Relaxed structures: Pbcn CaNb2O6(010) on I4/mmm SrO2(001)

1 cell of CaNb2O6(010) on 6 of SrO2(001), with [001] along [110]; the film is strained by +0.0% and −4.1% in the plane and +2.2% along its normal. The learned potential PET-MAD placed the film on the substrate, for up to three pairs of terminations. DFT then relaxed up to 6 Å on each side of the interface, with the rest of the substrate held and the rest of the film rigid, and the same atoms of each slab alone.

The interface (14 Ca, 28 Nb, 156 O and 36 Sr atoms), relaxed in r2SCAN+rVV10:
234
Lattice="3.5317 3.5317 0 -10.595 10.595 0 0 0 53.76" pbc="T T F"
O -0.004 3.525 7.149
O -3.535 7.056 7.149
O -0.004 7.056 7.149
O -7.067 10.588 7.149
O -3.535 10.588 7.149
O -7.067 14.12 7.149
Sr -1.77 5.291 7.947
Sr 1.762 5.291 7.947
Sr -5.301 8.822 7.947
Sr -1.77 8.822 7.947
Sr -8.833 12.354 7.947
Sr -5.301 12.354 7.947
O -0.003 3.525 8.656
O -3.535 7.057 8.656
O -0.003 7.057 8.656
O -7.066 10.588 8.656
O -3.535 10.588 8.656
O -7.066 14.12 8.656
O 1.756 1.771 10.5
O -1.775 5.303 10.5
O 1.756 5.303 10.5
O -5.307 8.835 10.5
O -1.775 8.835 10.5
O -5.307 12.366 10.5
Sr -0.005 3.532 11.251
Sr 3.527 3.532 11.251
Sr -3.536 7.064 11.251
Sr -0.005 7.064 11.251
Sr -7.068 10.595 11.251
Sr -3.536 10.595 11.251
O -1.766 1.766 11.992
O 1.766 1.766 11.992
O -5.297 5.297 11.992
O -1.766 5.298 11.992
O -8.829 8.829 11.992
O -5.298 8.829 11.992
O 0 0 13.814
O -3.532 3.532 13.814
O 0 3.532 13.814
O -7.063 7.063 13.814
O -3.532 7.063 13.814
O -7.063 10.595 13.814
Sr -1.766 1.766 14.563
Sr 1.766 1.766 14.563
Sr -5.297 5.297 14.563
Sr -1.766 5.298 14.563
Sr -8.829 8.829 14.563
Sr -5.298 8.829 14.563
O 0 0 15.312
O -3.532 3.532 15.312
O 0 3.532 15.312
O -7.063 7.063 15.312
O -3.532 7.063 15.312
O -7.063 10.595 15.312
O -1.766 1.766 17.134
O 1.766 1.766 17.134
O -5.297 5.297 17.134
O -1.766 5.298 17.134
O -8.829 8.829 17.134
O -5.298 8.829 17.134
Sr 0 0 17.883
Sr -3.532 3.532 17.883
Sr 0 3.532 17.883
Sr -7.063 7.063 17.883
Sr -3.532 7.063 17.883
Sr -7.063 10.595 17.883
O -1.766 1.766 18.632
O 1.766 1.766 18.632
O -5.297 5.297 18.632
O -1.766 5.298 18.632
O -8.829 8.829 18.632
O -5.298 8.829 18.632
O 0 0 20.454
O -3.532 3.532 20.454
O 0 3.532 20.454
O -7.063 7.063 20.454
O -3.532 7.063 20.454
O -7.063 10.595 20.454
Sr -5.307 8.831 21.091
Sr -1.751 1.777 21.222
Sr 1.766 1.768 21.201
Sr -1.763 5.288 21.206
Sr -8.821 8.846 21.233
Sr -1.758 8.813 21.237
O 0.047 3.543 21.935
O -3.605 7.121 21.942
O -0.015 7.056 21.941
O -7 10.578 21.944
O -3.528 10.577 21.944
O -7.054 14.109 21.941
O -1.686 1.82 23.748
O -1.799 5.237 23.732
O -8.766 8.846 23.72
O 1.692 1.767 23.846
O -1.769 8.77 23.781
O -5.402 8.648 24.36
Sr 0.034 3.604 24.468
Sr -3.481 6.951 24.503
Sr -3.637 10.492 24.505
Sr -7.085 10.725 24.543
Sr -7.075 14.106 24.525
Sr 0.009 6.993 24.552
O -1.624 1.818 25.242
O -1.765 5.22 25.226
O -8.733 8.941 25.208
O 1.685 1.774 25.345
O -1.768 8.784 25.277
O -5.444 9.234 25.733
O -3.302 6.851 26.943
O -6.954 7.234 26.907
O 0.317 4.05 27.016
O -6.994 13.8 27.061
O -0.03 6.992 27.197
O -6.671 10.914 27.192
Nb -6.606 8.889 27.546
Ca 0.45 1.845 27.597
Nb -3.321 5.298 27.854
Ca -3.235 8.86 28.101
Nb 0.249 5.336 28.245
Nb -6.628 12.488 28.238
O -8.216 9.192 28.593
O -1.494 2.144 28.797
O -1.692 5.082 28.781
O -5.342 8.582 28.771
O -4.697 5.546 28.955
O -8.399 12.221 29.002
O 0.27 3.904 29.776
O -10.114 10.381 29.816
O -2.839 7.293 29.961
O -3.596 10.335 29.962
O 0.083 6.714 30.125
O -6.41 11.059 30.124
Nb -1.444 3.44 30.466
Nb -8.402 10.778 30.489
Ca -4.999 7.108 30.718
Ca 2.127 3.507 31.035
Nb -1.568 6.954 31.173
Nb -4.814 10.77 31.186
O -8.009 9.188 31.542
O -1.049 2.166 31.643
O -1.82 4.984 31.573
O -8.763 11.965 31.766
O -4.77 5.146 31.906
O -5.112 9.027 31.919
O -2.997 6.921 32.705
O -6.873 7.25 32.703
O 0.652 3.942 32.865
O -6.994 13.759 32.87
O -0.119 6.733 33.086
O -6.221 10.968 33.084
Nb -3.343 5.187 33.421
Nb -6.526 8.983 33.422
Ca 0.365 1.788 33.614
Ca -3.168 8.853 33.939
Nb 0.227 5.13 34.122
Nb -6.567 12.568 34.123
O -1.751 4.817 34.461
O -8.121 9.34 34.462
O -4.54 5.618 34.67
O -5.331 8.55 34.671
O -1.569 1.938 34.847
O -8.302 12.229 34.849
O 0.195 3.705 35.628
O -10.067 10.46 35.63
O -2.773 7.38 35.809
O -3.566 10.32 35.807
O 0.014 6.586 36.013
O -6.355 11.105 36.015
Nb -1.54 3.365 36.351
Nb -8.333 10.802 36.353
Ca -4.935 7.087 36.541
Ca 2.128 3.553 36.862
Nb -1.576 6.952 37.059
Nb -4.762 10.75 37.058
O -1.889 4.967 37.391
O -7.988 9.202 37.393
O -1.116 2.176 37.609
O -8.758 11.992 37.609
O -4.765 5.155 37.775
O -5.107 9.017 37.776
O -2.997 6.921 38.568
O -6.873 7.25 38.566
O 0.652 3.942 38.728
O -6.994 13.759 38.733
O -0.119 6.733 38.949
O -6.221 10.968 38.947
Nb -3.343 5.187 39.284
Nb -6.526 8.983 39.285
Ca 0.365 1.788 39.477
Ca -3.168 8.853 39.802
Nb 0.227 5.13 39.986
Nb -6.567 12.568 39.986
O -1.751 4.817 40.324
O -8.121 9.34 40.325
O -4.54 5.618 40.533
O -5.331 8.55 40.534
O -1.569 1.938 40.71
O -8.302 12.229 40.712
O 0.183 3.699 41.492
O -10.052 10.464 41.495
O -2.774 7.432 41.685
O -3.564 10.261 41.694
O 0.024 6.661 41.811
O -6.363 11.028 41.812
Nb -1.544 3.402 42.234
Nb -8.326 10.762 42.236
Ca -4.933 7.084 42.333
Ca 2.128 3.549 42.706
Nb -1.521 7.071 42.899
Nb -4.819 10.627 42.906
O -1.771 5.058 43.248
O -8.102 9.108 43.251
O -1.232 2.176 43.498
O -8.641 11.987 43.502
O -4.668 5.253 43.613
O -5.206 8.912 43.621
O 0.646 3.762 44.532
O -2.868 7.005 44.507
O -7.008 7.162 44.518
O -6.991 13.934 44.533
O 0.058 6.873 44.592
O -6.4 10.826 44.593
Nb -3.192 5.239 45.161
Nb -6.685 8.929 45.167
Ca 0.358 1.785 45.473
Nb 0.307 5.229 45.514
Nb -6.655 12.467 45.518
Ca -3.177 8.845 45.714
O -1.523 5.029 46.159
O -8.355 9.14 46.162
O -4.473 5.469 46.37
O -5.407 8.707 46.381
O -1.801 1.846 46.574
O -8.079 12.322 46.576

The strained slab of Pbcn CaNb2O6(010) alone (14 Ca, 28 Nb and 84 O atoms), relaxed in r2SCAN+rVV10:
126
Lattice="3.5317 3.5317 0 -10.595 10.595 0 0 0 33.6" pbc="T T F"
O -6.74 7.48 6.948
O -3.12 6.687 6.951
O 0.519 4.031 7.126
O -6.838 13.67 7.12
O 0.069 6.991 7.374
O -6.393 10.712 7.369
Ca 0.368 1.786 7.754
Nb -3.256 5.285 8.036
Nb -6.602 8.885 8.029
Ca -3.163 8.85 8.012
Nb 0.298 5.311 8.338
Nb -6.621 12.392 8.333
O -1.59 5.018 8.918
O -8.265 9.153 8.916
O -1.461 2.099 8.987
O -4.743 5.597 9
O -5.117 8.574 8.996
O -8.395 12.074 8.981
O 0.321 3.837 9.897
O -10.178 10.338 9.891
O -2.771 7.207 9.998
O -3.556 10.495 9.998
O 0.123 6.738 10.254
O -6.449 10.969 10.252
Nb -1.395 3.439 10.6
Nb -8.461 10.736 10.595
Ca -4.929 7.088 10.812
Ca 2.136 3.556 11.181
Nb -1.531 6.938 11.268
Nb -4.795 10.769 11.268
O -1.792 4.989 11.699
O -8.068 9.188 11.697
O -1.052 2.181 11.815
O -8.807 11.993 11.81
O -4.769 5.139 12.004
O -5.089 9.037 12.005
O -2.991 6.924 12.804
O -6.867 7.254 12.803
O 0.658 3.946 12.965
O -6.988 13.763 12.97
O -0.113 6.736 13.186
O -6.215 10.972 13.184
Nb -3.337 5.19 13.521
Nb -6.52 8.987 13.522
Ca 0.371 1.792 13.714
Ca -3.162 8.857 14.039
Nb 0.233 5.134 14.222
Nb -6.561 12.572 14.223
O -1.745 4.821 14.56
O -8.115 9.344 14.562
O -4.534 5.621 14.769
O -5.325 8.554 14.771
O -1.563 1.942 14.947
O -8.296 12.232 14.948
O 0.201 3.709 15.728
O -10.061 10.464 15.729
O -2.767 7.383 15.909
O -3.56 10.324 15.907
O 0.02 6.59 16.113
O -6.349 11.108 16.115
Nb -1.534 3.368 16.451
Nb -8.326 10.805 16.453
Ca -4.928 7.09 16.641
Ca 2.134 3.556 16.962
Nb -1.57 6.955 17.159
Nb -4.756 10.754 17.158
O -1.882 4.971 17.49
O -7.982 9.206 17.493
O -1.11 2.18 17.709
O -8.751 11.995 17.709
O -4.759 5.158 17.875
O -5.101 9.02 17.875
O -2.991 6.924 18.667
O -6.867 7.254 18.666
O 0.658 3.946 18.828
O -6.988 13.763 18.833
O -0.113 6.736 19.049
O -6.215 10.972 19.047
Nb -3.337 5.19 19.384
Nb -6.52 8.987 19.385
Ca 0.371 1.792 19.577
Ca -3.162 8.857 19.902
Nb 0.233 5.134 20.085
Nb -6.561 12.572 20.086
O -1.745 4.821 20.424
O -8.115 9.344 20.425
O -4.534 5.621 20.633
O -5.325 8.554 20.634
O -1.563 1.942 20.81
O -8.296 12.232 20.811
O 0.189 3.702 21.592
O -10.046 10.468 21.595
O -2.768 7.436 21.785
O -3.558 10.264 21.794
O 0.03 6.665 21.91
O -6.356 11.032 21.912
Nb -1.538 3.406 22.334
Nb -8.32 10.765 22.336
Ca -4.927 7.087 22.433
Ca 2.134 3.552 22.806
Nb -1.515 7.074 22.999
Nb -4.813 10.631 23.006
O -1.765 5.062 23.348
O -8.096 9.111 23.351
O -1.226 2.18 23.598
O -8.635 11.991 23.602
O -4.662 5.257 23.713
O -5.2 8.916 23.721
O 0.652 3.766 24.631
O -2.862 7.009 24.607
O -7.002 7.166 24.618
O -6.985 13.938 24.633
O 0.064 6.877 24.692
O -6.394 10.83 24.693
Nb -3.186 5.243 25.261
Nb -6.679 8.933 25.267
Ca 0.364 1.789 25.573
Nb 0.313 5.233 25.614
Nb -6.649 12.471 25.617
Ca -3.171 8.849 25.814
O -1.517 5.033 26.259
O -8.349 9.144 26.262
O -4.467 5.473 26.47
O -5.401 8.711 26.48
O -1.795 1.85 26.673
O -8.072 12.326 26.676
